Relaxed point defects in BaSr2Sc2CuLiTe2O5 (I-4m2)

Each is one defect in a periodic cell, named by the atoms that it adds and removes. Nearby atoms may have rearranged, and its site needn't be the most stable one. Unless it was free, the lattice is the bulk crystal's, which may come from another functional.

One Te vacancy (Ba9Cu9Li9O45Sc18Sr18Te17, charge +2), relaxed in r2SCAN:
125
Lattice="12.5737 0 0 0 12.5737 0 6.2868 6.2868 14.1469" pbc="T T T"
O 4.152 12.573 0.005
O 8.423 12.571 0.005
Sc 12.575 12.572 1.946
Sc 4.202 4.199 1.976
Sc 8.373 4.199 1.976
Sc 12.575 4.19 1.985
Sc 4.202 8.37 1.977
Sc 8.373 8.369 1.978
Sc 12.575 8.38 1.986
Sc 4.185 12.572 1.998
Sc 8.391 12.571 1.999
O 4.195 2.096 2.246
O 8.382 2.096 2.247
O 2.095 4.194 2.232
O 6.287 4.185 2.223
O 10.48 4.194 2.231
O 4.193 6.285 2.246
O 8.384 6.284 2.247
O 2.095 8.375 2.231
O 6.287 8.384 2.223
O 10.48 8.375 2.232
O 4.193 10.474 2.246
O 8.384 10.474 2.246
O 12.574 6.285 2.282
O 2.07 12.571 2.343
O 6.287 12.572 2.25
O 10.505 12.569 2.343
O 12.576 2.077 2.355
O 12.574 10.494 2.352
Sr 2.14 2.148 3.676
Sr 6.286 2.103 3.721
Sr 10.438 2.147 3.674
Sr 2.11 6.285 3.718
Sr 6.288 6.284 3.72
Sr 10.464 6.286 3.721
Sr 2.137 10.421 3.676
Sr 10.437 10.42 3.678
Sr 6.288 10.468 3.719
Te 4.208 4.193 5.414
Te 8.368 4.195 5.413
Te 4.206 8.373 5.412
Te 8.367 8.374 5.413
Te 4.099 12.575 5.431
Te 8.474 12.571 5.432
Te 12.575 4.153 5.451
Te 12.574 8.415 5.451
Cu 4.213 10.457 7.041
Cu 8.356 10.457 7.042
Li 6.285 12.572 7.045
Cu 4.215 14.688 7.043
Cu 8.359 14.688 7.045
Li 6.287 4.197 7.067
Li 10.416 4.227 7.059
Li 14.732 4.228 7.06
Cu 4.202 6.285 7.065
Cu 8.371 6.286 7.063
Cu 12.575 6.285 7.128
Li 10.415 8.342 7.06
Li 14.731 8.343 7.061
Li 6.286 8.373 7.066
Li 10.418 12.573 7.168
Li 14.729 12.572 7.167
Cu 12.572 10.003 7.435
Cu 12.575 15.142 7.438
Te 6.287 6.286 8.702
Te 10.47 6.282 8.716
Te 14.679 6.286 8.72
Te 6.286 10.481 8.687
Te 10.438 10.473 8.707
Te 14.706 10.47 8.71
Te 6.286 14.661 8.688
Te 10.444 14.674 8.708
Te 14.706 14.674 8.709
Sr 8.369 8.374 10.398
Sr 12.576 8.358 10.444
Sr 16.777 8.373 10.397
Sr 8.363 12.571 10.424
Sr 12.574 12.571 10.417
Sr 16.786 12.571 10.427
Sr 8.371 16.771 10.401
Sr 12.575 16.787 10.446
Sr 16.778 16.772 10.401
O 8.38 6.286 11.872
O 12.574 6.286 11.913
O 16.769 6.287 11.873
O 6.285 8.38 11.889
O 10.469 8.379 11.898
O 14.678 8.379 11.901
O 8.38 10.473 11.871
O 12.574 10.475 11.858
O 16.768 10.472 11.871
O 6.287 12.571 11.908
O 10.475 12.572 11.877
O 14.671 12.572 11.878
O 8.381 14.67 11.871
O 12.575 14.669 11.859
O 16.768 14.671 11.872
O 6.287 16.763 11.89
O 10.47 16.764 11.9
O 14.677 16.764 11.902
Sc 6.287 6.285 12.127
Sc 10.469 6.284 12.148
Sc 14.679 6.285 12.148
Sc 6.287 10.472 12.14
Sc 10.48 10.478 12.128
Sc 14.668 10.479 12.128
Sc 6.288 14.672 12.141
Sc 10.48 14.665 12.129
Sc 14.669 14.665 12.13
O 6.288 6.286 14.131
Ba 8.404 8.398 14.093
Ba 12.575 8.377 14.144
Ba 16.746 8.397 14.095
O 6.288 10.451 14.143
O 10.478 10.48 14.127
O 14.671 10.48 14.127
Ba 8.389 12.572 14.135
Ba 12.575 12.571 14.125
Ba 16.76 12.572 14.134
O 6.288 14.692 14.144
O 10.479 14.662 14.128
O 14.671 14.663 14.129
Ba 8.403 16.745 14.09
Ba 16.748 16.745 14.09
Ba 12.573 16.766 14.144

One Te vacancy (Ba9Cu9Li9O45Sc18Sr18Te17, charge -2), relaxed in r2SCAN:
125
Lattice="12.5737 0 0 0 12.5737 0 6.2868 6.2868 14.1469" pbc="T T T"
Ba 2.098 2.116 0.015
Ba 6.288 2.095 0.02
Ba 10.476 2.117 0.02
O 0.002 4.148 0.004
O 4.2 4.176 0.016
O 8.374 4.174 0.016
Ba 6.287 6.283 0
O 0 8.42 0.003
O 4.203 8.393 0.015
O 8.373 8.393 0.017
Ba 2.1 10.453 0.018
Ba 6.289 10.476 0.019
Ba 10.475 10.452 0.017
O 4.168 12.572 0.038
O 8.406 12.573 0.038
Sc 4.194 4.178 2.016
Sc 8.382 4.177 2.016
Sc 12.575 4.198 2.014
Sc 4.194 8.393 2.016
Sc 8.382 8.392 2.017
Sc 12.575 8.373 2.013
Sc 4.174 12.572 2.046
Sc 8.402 12.572 2.046
Sc 12.575 12.572 1.978
O 12.575 6.286 2.127
O 2.102 4.187 2.23
O 10.475 4.189 2.229
O 2.102 8.382 2.23
O 10.474 8.381 2.231
O 4.191 2.09 2.289
O 8.385 2.09 2.292
O 12.577 2.083 2.262
O 6.288 4.171 2.277
O 4.214 6.285 2.264
O 8.364 6.285 2.264
O 6.288 8.398 2.277
O 4.192 10.481 2.289
O 8.385 10.481 2.288
O 12.575 10.488 2.26
O 2.072 12.573 2.318
O 6.288 12.572 2.28
O 10.504 12.572 2.318
Sr 2.116 6.286 3.705
Sr 6.288 6.285 3.746
Sr 10.458 6.286 3.707
Sr 2.03 2.097 3.8
Sr 6.287 2.076 3.774
Sr 10.547 2.098 3.797
Sr 2.028 10.474 3.797
Sr 6.288 10.495 3.773
Sr 10.548 10.473 3.797
Te 12.574 4.357 5.293
Te 12.574 8.218 5.298
Te 4.18 4.182 5.46
Te 8.398 4.18 5.462
Te 4.178 8.387 5.457
Te 8.396 8.388 5.463
Te 4.081 12.574 5.494
Te 8.491 12.573 5.497
Cu 12.573 10.601 6.413
Cu 12.576 14.545 6.409
Li 11.102 12.576 6.74
Li 14.046 12.573 6.741
Li 10.568 4.127 7.068
Li 14.581 4.13 7.068
Li 6.288 4.176 7.085
Cu 4.182 6.286 7.079
Cu 8.389 6.287 7.078
Cu 12.575 6.287 7.099
Li 6.286 8.394 7.086
Li 10.566 8.44 7.07
Li 14.584 8.44 7.07
Cu 4.144 10.485 7.138
Cu 8.429 10.485 7.143
Li 6.287 12.572 7.053
Cu 4.144 14.659 7.139
Cu 8.43 14.658 7.14
Te 6.288 6.285 8.718
Te 10.486 6.284 8.704
Te 14.661 6.286 8.71
Te 6.286 10.484 8.732
Te 10.518 10.498 8.741
Te 14.629 10.499 8.741
Te 10.514 14.645 8.744
Te 14.632 14.645 8.741
Te 6.287 14.661 8.728
Sr 8.404 8.397 10.411
Sr 12.574 8.394 10.417
Sr 16.744 8.397 10.408
Sr 8.411 12.571 10.404
Sr 12.573 12.571 10.39
Sr 16.738 12.57 10.407
Sr 8.404 16.743 10.41
Sr 12.573 16.749 10.42
Sr 16.745 16.745 10.411
O 8.386 6.283 11.881
O 12.574 6.285 11.924
O 16.762 6.286 11.882
O 6.284 8.378 11.89
O 10.479 8.373 11.939
O 14.668 8.373 11.938
O 8.381 10.473 11.923
O 12.573 10.473 11.917
O 16.766 10.469 11.925
O 6.286 12.571 11.924
O 10.482 12.571 11.943
O 14.663 12.571 11.942
O 8.381 14.67 11.926
O 12.574 14.67 11.916
O 16.766 14.671 11.924
O 6.287 16.764 11.89
O 10.476 16.769 11.941
O 14.669 16.769 11.941
Sc 6.287 6.285 12.13
Sc 10.481 10.476 12.147
Sc 14.665 10.477 12.147
Sc 10.482 14.667 12.146
Sc 14.666 14.667 12.148
Sc 10.474 6.284 12.178
Sc 14.674 6.284 12.179
Sc 6.287 10.475 12.153
Sc 6.286 14.668 12.151
O 6.288 6.284 14.138
Ba 8.376 12.572 14.138
Ba 16.771 12.572 14.135

One Te vacancy (Ba9Cu9Li9O45Sc18Sr18Te17, charge +1, atomic moments summing to 0.3 μB), relaxed in r2SCAN:
125
Lattice="12.5737 0 0 0 12.5737 0 6.2868 6.2868 14.1469" pbc="T T T"
Ba 6.287 2.092 0.002
Ba 6.287 10.477 0.001
O 4.168 12.572 0.007
O 8.406 12.573 0.008
Sc 4.196 4.191 1.995
Sc 8.379 4.191 1.995
Sc 12.575 4.189 1.993
Sc 4.196 8.378 1.994
Sc 8.379 8.378 1.996
Sc 12.575 8.381 1.994
Sc 4.185 12.572 2.009
Sc 8.39 12.572 2.009
Sc 12.576 12.573 1.951
O 2.094 4.188 2.246
O 6.287 4.183 2.239
O 10.482 4.187 2.245
O 2.094 8.381 2.246
O 6.287 8.386 2.24
O 10.482 8.382 2.245
O 4.187 2.093 2.265
O 8.389 2.093 2.265
O 12.574 2.079 2.323
O 4.192 6.285 2.257
O 8.384 6.285 2.258
O 12.576 6.285 2.283
O 4.188 10.477 2.265
O 8.39 10.477 2.266
O 12.573 10.492 2.32
O 2.074 12.572 2.314
O 6.287 12.572 2.258
O 10.502 12.571 2.311
Sr 2.106 2.118 3.72
Sr 6.288 2.091 3.741
Sr 10.47 2.115 3.723
Sr 2.105 6.285 3.735
Sr 6.286 6.284 3.737
Sr 10.472 6.285 3.733
Sr 2.105 10.454 3.718
Sr 6.288 10.48 3.742
Sr 10.471 10.455 3.725
Te 4.198 4.193 5.427
Te 8.376 4.189 5.427
Te 4.194 8.378 5.428
Te 8.375 8.376 5.427
Te 12.575 4.152 5.455
Te 12.576 8.42 5.453
Te 4.093 12.574 5.454
Te 8.485 12.573 5.456
Li 6.287 12.571 7.042
Li 10.762 12.573 6.978
Li 14.386 12.572 6.976
Li 6.286 4.191 7.069
Li 10.444 4.196 7.077
Li 14.705 4.197 7.078
Cu 4.194 6.286 7.068
Cu 8.377 6.284 7.067
Cu 12.576 6.287 7.093
Li 6.286 8.378 7.067
Li 10.444 8.371 7.076
Li 14.703 8.374 7.079
Cu 4.196 10.471 7.058
Cu 8.373 10.469 7.059
Cu 4.199 14.674 7.06
Cu 8.375 14.673 7.063
Cu 12.574 10.245 7.273
Cu 12.574 14.901 7.274
Te 6.286 6.285 8.703
Te 10.477 6.283 8.709
Te 14.673 6.286 8.71
Te 6.285 10.479 8.691
Te 10.461 10.497 8.693
Te 14.684 10.5 8.695
Te 10.463 14.646 8.696
Te 14.686 14.644 8.697
Te 6.287 14.661 8.693
Sr 8.379 8.378 10.394
Sr 12.574 8.373 10.416
Sr 16.769 8.379 10.398
Sr 8.374 12.571 10.401
Sr 12.574 12.572 10.408
Sr 16.773 12.571 10.401
Sr 8.379 16.766 10.393
Sr 12.574 16.769 10.417
Sr 16.77 16.765 10.401
O 8.382 6.285 11.87
O 12.574 6.285 11.897
O 16.766 6.286 11.873
O 6.287 8.381 11.888
O 10.474 8.38 11.896
O 14.672 8.38 11.897
O 8.382 10.474 11.869
O 12.574 10.475 11.869
O 16.766 10.475 11.871
O 6.286 12.571 11.9
O 10.475 12.571 11.893
O 14.672 12.572 11.894
O 8.382 14.67 11.87
O 12.575 14.668 11.87
O 16.766 14.669 11.873
O 6.288 16.762 11.89
O 10.474 16.763 11.897
O 14.673 16.764 11.9
Sc 6.287 6.285 12.121
Sc 10.475 6.285 12.146
Sc 14.673 6.285 12.147
Sc 6.287 10.475 12.138
Sc 10.48 10.478 12.138
Sc 14.668 10.478 12.138
Sc 6.287 14.669 12.139
Sc 10.48 14.666 12.138
Sc 14.669 14.666 12.139
O 6.289 6.286 14.127
Ba 8.396 8.392 14.117
Ba 16.753 8.392 14.115
O 6.289 10.462 14.145
O 10.475 10.474 14.14
O 14.671 10.475 14.14
Ba 8.389 12.572 14.138
Ba 12.574 12.572 14.14
Ba 16.761 12.572 14.139
O 6.289 14.68 14.145
O 10.476 14.669 14.14
O 14.672 14.669 14.141
Ba 8.396 16.752 14.118
Ba 16.754 16.752 14.114

One Te vacancy (Ba9Cu9Li9O45Sc18Sr18Te17, charge -1, atomic moments summing to 0.4 μB), relaxed in r2SCAN:
125
Lattice="12.5737 0 0 0 12.5737 0 6.2868 6.2868 14.1469" pbc="T T T"
Ba 2.103 2.111 0.003
Ba 6.287 2.094 0.018
Ba 10.473 2.112 -0.001
O 0.002 4.164 0
O 4.193 4.181 0.009
O 8.382 4.181 0.01
Ba 6.287 6.284 -0.001
O 0.001 8.405 0
O 4.195 8.387 0.009
O 8.38 8.387 0.01
Ba 2.104 10.458 -0.001
Ba 6.287 10.476 0.019
Ba 10.472 10.458 0
O 4.168 12.573 0.025
O 8.406 12.573 0.027
Sc 4.191 4.182 2.014
Sc 8.385 4.182 2.015
Sc 12.575 4.192 2.006
Sc 4.191 8.388 2.014
Sc 8.385 8.388 2.015
Sc 12.575 8.378 2.006
Sc 4.178 12.572 2.036
Sc 8.398 12.572 2.037
Sc 12.575 12.573 1.977
O 2.096 4.185 2.242
O 10.48 4.184 2.242
O 12.576 6.285 2.208
O 2.096 8.385 2.24
O 10.48 8.384 2.241
O 4.187 2.091 2.283
O 8.391 2.091 2.284
O 12.574 2.083 2.291
O 6.288 4.179 2.259
O 4.202 6.285 2.266
O 8.375 6.285 2.266
O 6.288 8.391 2.26
O 4.186 10.479 2.282
O 8.391 10.48 2.283
O 12.575 10.488 2.287
O 2.074 12.571 2.311
O 6.287 12.572 2.268
O 10.502 12.573 2.311
Sr 2.103 6.285 3.725
Sr 6.288 6.285 3.747
Sr 10.472 6.285 3.727
Sr 2.058 2.097 3.79
Sr 6.288 2.083 3.763
Sr 10.518 2.099 3.794
Sr 2.058 10.472 3.79
Sr 6.288 10.487 3.762
Sr 10.519 10.472 3.79
Te 4.19 4.188 5.445
Te 8.388 4.188 5.446
Te 12.576 4.259 5.383
Te 12.575 8.312 5.384
Te 4.187 8.383 5.444
Te 8.387 8.384 5.448
Te 4.1 12.571 5.476
Te 8.475 12.572 5.476
Cu 12.572 10.556 6.777
Li 10.993 12.574 6.8
Li 14.154 12.573 6.8
Cu 12.573 14.589 6.779
Li 6.288 12.572 7.049
Li 6.288 4.181 7.079
Li 10.514 4.163 7.073
Li 14.636 4.165 7.076
Cu 4.186 6.286 7.076
Cu 8.385 6.286 7.075
Cu 12.573 6.287 7.081
Li 6.285 8.388 7.079
Li 10.514 8.405 7.076
Li 14.635 8.405 7.075
Cu 4.161 10.481 7.109
Cu 8.41 10.482 7.112
Cu 4.161 14.662 7.111
Cu 8.411 14.661 7.111
Te 6.287 6.285 8.716
Te 10.482 6.282 8.709
Te 14.666 6.287 8.712
Te 6.287 10.482 8.714
Te 10.52 10.506 8.689
Te 14.628 10.505 8.687
Te 10.52 14.64 8.692
Te 14.629 14.639 8.69
Te 6.286 14.662 8.716
Sr 8.395 8.395 10.397
Sr 12.572 8.391 10.401
Sr 16.753 8.394 10.402
Sr 8.402 12.571 10.382
Sr 12.573 12.572 10.383
Sr 16.745 12.571 10.382
Sr 8.395 16.748 10.401
Sr 16.753 16.748 10.4
Sr 12.573 16.751 10.401
O 8.385 6.286 11.875
O 12.574 6.284 11.911
O 16.763 6.284 11.877
O 6.287 8.38 11.889
O 10.477 8.377 11.921
O 14.667 8.377 11.922
O 8.383 10.478 11.896
O 12.574 10.473 11.9
O 16.764 10.478 11.896
O 6.286 12.571 11.911
O 10.477 12.571 11.916
O 14.669 12.571 11.917
O 8.383 14.664 11.897
O 12.574 14.67 11.9
O 16.764 14.665 11.898
O 6.287 16.763 11.891
O 10.478 16.765 11.923
O 14.668 16.766 11.923
Sc 6.287 6.286 12.129
Sc 6.287 10.476 12.141
Sc 10.482 10.477 12.144
Sc 14.665 10.477 12.145
Sc 6.287 14.667 12.141
Sc 10.482 14.666 12.144
Sc 14.666 14.666 12.145
Sc 10.475 6.285 12.163
Sc 14.672 6.285 12.164
O 6.288 6.284 14.138
Ba 8.382 12.572 14.144
Ba 16.767 12.572 14.144

One Li vacancy (Ba9Cu9Li8O45Sc18Sr18Te18, charge -1), relaxed in r2SCAN:
125
Lattice="12.5737 0 0 0 12.5737 0 6.2868 6.2868 14.1469" pbc="T T T"
O 4.192 0.001 -0.001
O 8.382 0.001 -0.001
Ba 6.287 2.097 0
O 0 4.195 -0.001
O 4.192 4.191 -0.001
O 8.381 4.192 -0.001
Ba 6.287 6.294 0.012
Ba 10.478 6.288 -0.001
O 0 8.383 -0.001
O 4.188 8.382 -0.001
O 8.386 8.383 0
Ba 2.095 10.477 0.003
Ba 6.287 10.473 0.01
Ba 10.478 10.477 -0.001
O 0 12.571 -0.001
Sc 4.193 4.194 2.004
Sc 8.382 4.194 2.005
Sc 12.574 4.197 2.004
Sc 4.191 8.383 2.013
Sc 8.383 8.383 2.014
Sc 12.574 8.383 2.003
Sc 4.192 12.572 2.005
Sc 8.381 12.572 2.005
Sc 12.574 12.569 2.004
O 2.096 4.195 2.247
O 6.287 4.191 2.246
O 10.478 4.194 2.248
O 2.093 8.38 2.231
O 6.287 8.383 2.225
O 10.481 8.383 2.232
O 2.096 12.574 2.248
O 6.287 12.574 2.247
O 10.478 12.572 2.248
O 4.192 2.097 2.263
O 8.382 2.096 2.264
O 12.575 2.097 2.268
O 4.192 6.286 2.259
O 8.382 6.286 2.261
O 12.575 6.289 2.272
O 4.194 10.48 2.259
O 8.382 10.48 2.26
O 12.573 10.477 2.271
Sr 2.098 2.098 3.737
Sr 6.286 2.096 3.743
Sr 10.476 2.097 3.735
Sr 2.106 10.463 3.747
Sr 2.106 6.304 3.754
Sr 6.286 6.305 3.768
Sr 10.468 6.304 3.751
Sr 6.287 10.462 3.77
Sr 10.466 10.464 3.751
Te 4.193 4.194 5.438
Te 8.379 4.194 5.437
Te 12.574 4.196 5.435
Te 4.237 8.383 5.44
Te 8.338 8.382 5.437
Te 12.575 8.382 5.444
Te 4.195 12.572 5.436
Te 8.378 12.572 5.438
Te 12.573 12.574 5.44
Li 10.435 8.382 7.045
Li 14.712 8.383 7.047
Li 6.285 4.234 7.101
Li 10.469 4.199 7.072
Li 14.676 4.201 7.072
Cu 4.224 6.319 7.074
Cu 8.351 6.318 7.073
Cu 12.573 6.292 7.081
Cu 4.223 10.446 7.072
Cu 8.351 10.446 7.072
Cu 12.574 10.476 7.082
Li 6.285 12.533 7.1
Li 10.469 12.567 7.072
Li 14.679 12.566 7.072
Cu 4.193 14.669 7.066
Cu 8.376 14.67 7.066
Cu 12.572 14.673 7.072
Te 6.286 6.33 8.707
Te 10.475 6.29 8.706
Te 14.672 6.292 8.709
Te 6.288 10.433 8.705
Te 10.476 10.476 8.706
Te 14.67 10.477 8.71
Te 6.287 14.669 8.705
Te 10.476 14.67 8.707
Te 14.669 14.67 8.707
Sr 8.365 8.381 10.379
Sr 12.574 8.383 10.401
Sr 16.781 8.382 10.376
Sr 8.366 12.563 10.399
Sr 12.574 12.572 10.409
Sr 16.78 12.562 10.395
Sr 8.366 16.778 10.392
Sr 12.573 16.768 10.412
Sr 16.781 16.777 10.395
O 8.383 6.287 11.886
O 12.574 6.289 11.882
O 16.764 6.289 11.887
O 6.284 8.383 11.92
O 10.479 8.383 11.899
O 14.667 8.383 11.9
O 8.383 10.477 11.885
O 12.573 10.479 11.88
O 16.763 10.476 11.886
O 6.284 12.577 11.914
O 10.476 12.573 11.897
O 14.669 12.574 11.897
O 8.38 14.673 11.874
O 12.573 14.669 11.878
O 16.766 14.671 11.874
O 6.286 16.762 11.914
O 10.474 16.766 11.898
O 14.67 16.765 11.899
Sc 6.286 6.287 12.133
Sc 10.475 6.289 12.14
Sc 14.671 6.288 12.141
Sc 6.286 10.479 12.133
Sc 10.475 10.478 12.14
Sc 14.67 10.478 12.141
Sc 6.286 14.67 12.142
Sc 10.472 14.67 12.141
Sc 14.673 14.67 12.142
Ba 8.377 8.384 14.132
Ba 16.77 8.383 14.136
Ba 8.382 12.575 14.142

One Ba vacancy (Ba8Cu9Li9O45Sc18Sr18Te18, charge -2), relaxed in r2SCAN:
125
Lattice="12.5737 0 0 0 12.5737 0 6.2868 6.2868 14.1469" pbc="T T T"
Ba 10.466 2.108 0.001
Ba 6.287 2.156 0.003
Ba 6.287 10.42 0.001
Sc 4.222 4.222 1.964
Sc 8.352 4.22 1.963
Sc 12.573 4.198 1.997
Sc 4.219 8.352 1.964
Sc 8.352 8.353 1.964
Sc 12.573 8.377 1.997
Sc 4.198 12.574 1.998
Sc 8.375 12.575 1.998
Sc 12.573 12.575 1.997
O 2.095 12.574 2.249
O 10.478 12.574 2.249
O 4.187 2.094 2.279
O 8.386 2.093 2.282
O 12.575 2.097 2.27
O 6.287 4.128 2.297
O 2.093 4.19 2.258
O 10.481 4.189 2.26
O 4.127 6.287 2.316
O 8.441 6.286 2.308
O 12.574 6.288 2.275
O 2.091 8.386 2.26
O 6.285 8.445 2.29
O 10.48 8.387 2.26
O 4.186 10.481 2.28
O 8.387 10.482 2.28
O 12.575 10.48 2.268
O 6.287 12.573 2.258
Sr 6.285 6.287 3.599
Sr 2.11 2.112 3.722
Sr 6.285 2.097 3.739
Sr 10.465 2.11 3.722
Sr 2.093 6.288 3.742
Sr 10.477 6.289 3.736
Sr 2.108 10.465 3.724
Sr 6.286 10.479 3.738
Sr 10.466 10.467 3.724
Te 4.198 4.202 5.446
Te 8.374 4.203 5.444
Te 12.572 4.194 5.436
Te 4.2 8.374 5.443
Te 8.374 8.376 5.443
Te 12.572 8.385 5.438
Te 4.19 12.575 5.44
Te 8.384 12.577 5.446
Te 12.576 12.578 5.422
Li 6.285 4.203 7.073
Li 10.472 4.187 7.07
Li 14.672 4.189 7.071
Cu 4.192 6.289 7.08
Cu 8.377 6.289 7.079
Cu 12.572 6.289 7.071
Li 6.286 8.372 7.074
Li 10.472 8.389 7.071
Li 14.673 8.389 7.072
Cu 4.18 10.47 7.069
Cu 8.39 10.471 7.07
Cu 12.571 10.484 7.063
Li 6.285 12.576 7.071
Li 10.49 12.575 7.067
Li 14.658 12.576 7.068
Cu 4.18 14.679 7.072
Cu 8.391 14.681 7.073
Cu 12.571 14.669 7.062
Te 6.285 6.287 8.719
Te 10.475 6.288 8.703
Te 14.666 6.289 8.707
Te 6.285 10.477 8.7
Te 10.486 10.488 8.699
Te 14.657 10.489 8.698
Te 6.287 14.673 8.7
Te 10.487 14.661 8.7
Te 14.659 14.665 8.698
Sr 8.396 8.397 10.421
Sr 12.573 8.384 10.404
Sr 16.75 8.395 10.417
Sr 8.382 12.574 10.406
Sr 16.763 12.576 10.401
Sr 8.396 16.754 10.42
Sr 12.572 16.768 10.403
Sr 16.749 16.753 10.421
Sr 12.574 12.575 10.545
O 12.575 10.419 11.834
O 14.734 12.576 11.844
O 12.573 14.734 11.826
O 8.381 6.289 11.873
O 12.574 6.289 11.867
O 16.764 6.289 11.873
O 6.284 8.383 11.892
O 10.475 8.381 11.883
O 14.672 8.381 11.882
O 8.381 10.476 11.862
O 16.768 10.475 11.861
O 6.284 12.575 11.884
O 10.416 12.576 11.851
O 8.379 14.676 11.861
O 16.768 14.674 11.863
O 6.285 16.765 11.892
O 10.475 16.769 11.882
O 14.67 16.77 11.883
Sc 6.285 6.287 12.145
Sc 10.484 6.288 12.144
Sc 14.662 6.289 12.145
Sc 6.288 10.486 12.143
Sc 6.287 14.664 12.144
Sc 10.508 10.51 12.179
Sc 14.64 10.511 12.177
Sc 10.507 14.641 12.178
Sc 14.639 14.641 12.177
O 6.286 6.288 14.144
O 10.485 6.288 14.144
O 14.663 6.289 14.145
Ba 8.393 8.394 14.143
O 10.358 10.358 14.145
O 14.791 10.358 14.144
O 6.287 10.485 14.143
Ba 8.443 12.576 14.138
Ba 16.706 12.575 14.144
O 6.287 14.664 14.145
O 10.357 14.793 14.145
O 14.791 14.791 14.144
Ba 8.393 16.756 14.142
Ba 16.754 16.755 14.144

One Sr vacancy (Ba9Cu9Li9O45Sc18Sr17Te18, charge -2), relaxed in r2SCAN:
125
Lattice="12.5737 0 0 0 12.5737 0 6.2868 6.2868 14.1469" pbc="T T T"
Sc 4.191 4.188 1.975
Sc 8.386 4.188 1.976
Sc 12.575 4.191 1.987
Sc 4.19 8.385 1.976
Sc 8.385 8.384 1.976
Sc 12.575 8.382 1.987
Sc 4.193 12.574 1.988
Sc 8.383 12.574 1.988
Sc 12.575 12.573 1.979
O 6.288 4.176 2.227
O 4.178 6.287 2.245
O 8.399 6.286 2.247
O 6.287 8.4 2.228
O 2.096 12.574 2.241
O 10.48 12.574 2.242
O 4.19 2.091 2.278
O 8.387 2.09 2.277
O 12.575 2.094 2.261
O 2.092 4.188 2.255
O 10.484 4.188 2.256
O 12.575 6.287 2.279
O 2.092 8.385 2.256
O 10.484 8.385 2.255
O 4.192 10.484 2.277
O 8.384 10.483 2.278
O 12.575 10.479 2.261
O 6.288 12.57 2.267
Sr 2.095 2.093 3.727
Sr 6.288 2.089 3.728
Sr 10.481 2.093 3.728
Sr 2.096 6.287 3.728
Sr 6.288 6.289 3.666
Sr 10.481 6.287 3.728
Sr 2.096 10.482 3.726
Sr 6.288 10.483 3.736
Sr 10.479 10.482 3.726
Te 4.194 4.191 5.43
Te 8.382 4.188 5.429
Te 12.574 4.184 5.435
Te 4.19 8.384 5.429
Te 8.383 8.384 5.431
Te 12.575 8.391 5.44
Te 12.576 12.575 5.431
Te 4.173 12.573 5.462
Te 8.4 12.572 5.462
Li 6.287 4.18 7.065
Li 10.474 4.156 7.093
Li 14.674 4.157 7.093
Cu 4.182 6.287 7.063
Cu 8.389 6.286 7.061
Cu 12.573 6.286 7.054
Li 6.286 8.392 7.064
Li 10.474 8.418 7.095
Li 14.675 8.418 7.095
Cu 4.149 10.462 7.121
Cu 8.426 10.463 7.124
Cu 12.575 10.483 7.1
Li 6.287 12.575 7.069
Li 10.521 12.574 7.124
Li 14.629 12.573 7.124
Cu 4.149 14.685 7.121
Cu 8.425 14.685 7.124
Cu 12.574 14.669 7.097
Te 6.287 6.287 8.692
Te 10.485 6.287 8.693
Te 14.661 6.288 8.694
Te 6.287 10.484 8.705
Te 10.509 10.501 8.748
Te 14.642 10.502 8.748
Te 10.507 14.647 8.746
Te 14.642 14.646 8.746
Te 6.287 14.663 8.708
Sr 8.394 8.39 10.392
Sr 12.575 8.409 10.418
Sr 16.755 8.391 10.392
Sr 8.413 12.574 10.421
Sr 16.737 12.574 10.421
Sr 12.576 16.741 10.428
Sr 8.393 16.757 10.39
Sr 16.756 16.757 10.389
O 8.372 10.455 11.849
O 8.378 6.287 11.865
O 12.575 6.29 11.863
O 16.77 6.286 11.863
O 6.287 8.376 11.885
O 10.457 8.369 11.871
O 14.691 8.369 11.873
O 16.778 10.456 11.851
O 6.287 12.573 11.886
O 8.371 14.693 11.851
O 16.778 14.693 11.851
O 6.286 16.77 11.885
O 10.454 16.777 11.873
O 14.695 16.777 11.873
Sc 6.287 6.287 12.127
Sc 10.478 6.287 12.127
Sc 14.671 6.287 12.127
O 12.575 10.348 12.097
Sc 6.288 10.477 12.123
Sc 10.508 10.507 12.116
Sc 14.642 10.508 12.116
O 10.345 12.573 12.115
O 14.803 12.574 12.116
Sc 10.507 14.64 12.118
Sc 14.641 14.64 12.119
Sc 6.288 14.67 12.123
O 12.574 14.796 12.097
Ba 12.574 12.574 13.906
O 6.288 6.287 14.13
O 10.474 6.286 14.136
O 14.676 6.286 14.136
Ba 8.396 8.395 14.106
Ba 12.573 8.41 14.115
Ba 16.756 8.395 14.106
O 10.415 10.412 14.14
O 14.734 10.411 14.141
O 6.288 10.469 14.134
Ba 8.408 12.574 14.112
Ba 16.742 12.572 14.113
O 6.288 14.677 14.134
O 10.414 14.736 14.141
O 14.735 14.736 14.142
Ba 12.576 16.734 14.108
Ba 8.394 16.752 14.108
Ba 16.755 16.753 14.109
